Relaxed structures: F-43m AlSb(110) on Fm-3m PbS(110)

1 cell of AlSb(110) on 1 of PbS(110), with [1-10] along [1-10]; the film is strained by −3.6% and −3.6% in the plane and +2.6% along its normal. The learned potential PET-MAD placed the film on the substrate, for up to three pairs of terminations. DFT then relaxed up to 6 Å on each side of the interface, with the rest of the substrate held and the rest of the film rigid, and the same atoms of each slab alone.

The interface (11 Al, 11 Pb, 11 S and 11 Sb atoms), relaxed in r2SCAN+rVV10:
44
Lattice="4.2033 0 0 0 5.9444 0 0 0 60.48" pbc="T T F"
Pb 0.002 0.223 7.313
S 4.201 2.885 7.388
S 2.102 0.034 9.163
Pb 2.099 3.016 9.231
Pb 4.202 0.081 11.533
S 0.002 2.871 11.561
S 2.102 0 13.556
Pb 2.102 2.972 13.556
Pb 0 0 15.658
S 0 2.972 15.658
S 2.102 0 17.76
Pb 2.102 2.972 17.76
Pb 0 0 19.861
S 0 2.972 19.861
S 2.102 0 21.963
Pb 2.102 2.972 21.963
S 0 2.985 24.118
Pb 4.202 5.929 24.063
S 2.101 5.94 26.112
Pb 2.101 2.954 26.216
Pb 4.202 5.908 28.2
S 4.203 3.14 28.357
Sb 2.101 0.734 30.531
Al 4.203 2.365 30.51
Sb 0 3.789 32.745
Al 2.102 5.342 32.79
Sb 2.101 0.811 35.016
Al 4.202 2.359 34.985
Sb 4.202 3.773 37.233
Al 2.103 5.324 37.233
Sb 2.1 0.801 39.47
Al 0.001 2.352 39.47
Sb 4.202 3.773 41.707
Al 2.103 5.324 41.708
Sb 2.1 0.801 43.944
Al 0.001 2.352 43.945
Sb 4.202 3.773 46.181
Al 2.103 5.324 46.182
Sb 2.103 0.77 48.447
Al 0.002 2.326 48.377
Sb 0.002 3.78 50.582
Al 2.104 5.355 50.768
Al 4.2 1.827 52.322
Sb 2.098 0.559 53.184

The strained slab of F-43m AlSb(110) alone (11 Al and 11 Sb atoms), relaxed in r2SCAN+rVV10:
22
Lattice="4.2033 0 0 0 5.9444 0 0 0 36" pbc="T T F"
Sb 2.098 0.543 6.502
Al 4.2 1.83 7.351
Al 2.099 5.344 8.931
Sb 4.201 3.772 9.109
Sb 2.1 0.755 11.25
Al 4.201 2.317 11.325
Sb 4.2 3.762 13.525
Al 2.101 5.313 13.526
Sb 2.098 0.79 15.762
Al 4.202 2.341 15.763
Sb 4.2 3.762 18
Al 2.101 5.313 18
Sb 2.098 0.79 20.237
Al 4.202 2.341 20.237
Sb 4.2 3.762 22.474
Al 2.101 5.313 22.474
Sb 2.101 0.759 24.74
Al 4.203 2.315 24.67
Sb 0 3.769 26.874
Al 2.102 5.344 27.061
Al 4.197 1.817 28.615
Sb 2.095 0.548 29.476
